Relaxed structures from a DFT study of the Σ37 (743)[-111] symmetric tilt grain boundary in CsCl-type RhAl

They can include metastable forms and reference structures, such as a clean host or a free molecule. Learned potentials proposed many of the starting structures, and made any amorphous part.

The cleaved cell (70 Al and 70 Rh atoms), relaxed in r2SCAN under constraints:
140
Lattice="5.159 0 0 1.7197 14.7931 0 0 0 37.8106" pbc="T T F"
Al 2.571 8.894 6.457
Rh 5.18 8.889 6.525
Al 0.815 6.666 7.28
Rh 3.39 6.718 7.415
Al 5.961 10.923 7.702
Rh 3.362 10.85 7.827
Al 4.325 0.215 8.099
Rh 1.726 0.203 8.153
Al 4.28 4.459 8.214
Rh 1.681 4.541 8.369
Al 4.248 8.708 8.779
Rh 1.666 8.691 8.853
Al 4.274 12.859 9.004
Rh 1.679 12.822 9.115
Al 2.553 2.282 9.162
Rh 5.123 2.289 9.316
Al 2.549 6.479 9.707
Rh 5.116 6.52 9.758
Al 2.565 10.691 10.182
Rh 5.14 10.681 10.222
Al 0.878 0.056 10.426
Rh 3.458 0.05 10.478
Al 0.868 4.273 10.657
Rh 3.446 4.268 10.697
Rh 3.409 8.508 11.213
Al 5.985 8.51 11.213
Al 6.031 12.664 11.522
Rh 3.459 12.659 11.59
Al 4.33 2.065 11.698
Rh 1.751 2.059 11.757
Rh 1.717 6.302 12.098
Al 4.3 6.295 12.087
Rh 1.726 10.485 12.67
Al 4.286 10.478 12.677
Rh 1.737 14.653 12.876
Al 4.314 14.656 12.878
Al 2.621 4.088 13.045
Rh 5.183 4.079 13.046
Rh 5.153 8.304 13.619
Al 2.571 8.322 13.669
Al 2.587 12.458 14.048
Rh 5.176 12.465 14.035
Rh 3.479 1.855 14.14
Al 0.889 1.856 14.154
Al 0.914 6.107 14.43
Rh 3.461 6.111 14.423
Rh 3.457 10.294 15.133
Al 6.021 10.292 15.176
Rh 3.461 14.474 15.289
Al 6.047 14.46 15.336
Rh 1.772 3.853 15.366
Al 4.35 3.886 15.415
Rh 1.745 8.118 16.076
Al 4.318 8.148 16.277
Rh 1.761 12.292 16.541
Al 2.608 1.709 16.587
Rh 5.196 1.715 16.571
Al 4.327 12.281 16.585
Al 2.628 5.902 16.732
Rh 5.196 5.872 16.681
Al 0.898 3.754 17.729
Rh 3.468 3.761 17.713
Al 2.643 10.065 17.725
Rh 5.202 10.099 17.658
Al 2.631 14.396 17.732
Rh 5.194 14.398 17.704
Al 4.314 5.899 18.949
Rh 1.752 5.762 18.98
Rh 1.785 1.724 19.064
Al 4.352 1.733 19.068
Al 6.045 12.304 19.091
Rh 3.47 12.368 19.108
Al 6.079 8.196 19.306
Rh 3.493 8.242 19.616
Al 0.882 3.878 20.343
Rh 3.454 3.9 20.377
Al 2.615 14.513 20.427
Rh 5.176 14.524 20.468
Rh 5.177 10.345 20.613
Al 2.586 10.37 20.577
Al 2.638 6.179 21.215
Rh 5.192 6.136 21.255
Al 2.589 1.883 21.537
Rh 5.178 1.892 21.561
Al 4.301 12.497 21.64
Rh 1.734 12.518 21.683
Al 4.297 8.359 22.008
Rh 1.719 8.344 22.055
Rh 1.734 4.114 22.697
Al 4.333 4.127 22.656
Al 6.017 14.698 22.84
Rh 3.435 14.705 22.88
Al 5.998 10.523 23.022
Rh 3.43 10.53 23.066
Al 0.882 6.318 23.619
Rh 3.45 6.324 23.615
Al 0.865 2.12 23.981
Rh 3.439 2.118 23.988
Al 2.556 12.713 24.13
Rh 5.147 12.717 24.143
Al 2.554 8.516 24.458
Rh 5.149 8.51 24.469
Al 2.585 4.337 25.041
Rh 5.153 4.327 25.027
Al 2.562 0.104 25.287
Rh 5.141 0.106 25.269
Rh 1.693 10.701 25.5
Al 4.269 10.697 25.519
Rh 1.728 6.539 25.987
Al 4.309 6.539 26.04
Rh 1.699 2.315 26.358
Al 4.273 2.313 26.366
Rh 3.398 12.896 26.569
Al 5.976 12.892 26.584
Rh 3.429 8.717 26.911
Al 5.994 8.716 26.967
Al 0.845 4.538 27.431
Rh 3.43 4.535 27.4
Al 0.832 0.301 27.727
Rh 3.399 0.295 27.674
Rh 5.106 10.924 27.915
Al 2.526 10.897 27.96
Rh 5.12 6.735 28.413
Al 2.554 6.753 28.586
Rh 5.117 2.472 28.704
Al 2.54 2.518 28.773
Rh 1.667 13.1 28.959
Al 4.247 13.077 29.021
Rh 1.664 8.977 29.281
Al 4.262 8.876 29.452
Rh 1.641 4.697 29.733
Al 4.248 4.766 29.873
Rh 1.631 0.477 30.125
Al 4.226 0.496 30.224
Rh 3.365 11.077 30.28
Al 5.941 11.038 30.444
Rh 3.441 2.705 31.01
Al 0.852 2.708 31.073
Rh 5.135 13.22 31.286
Al 2.552 13.205 31.353
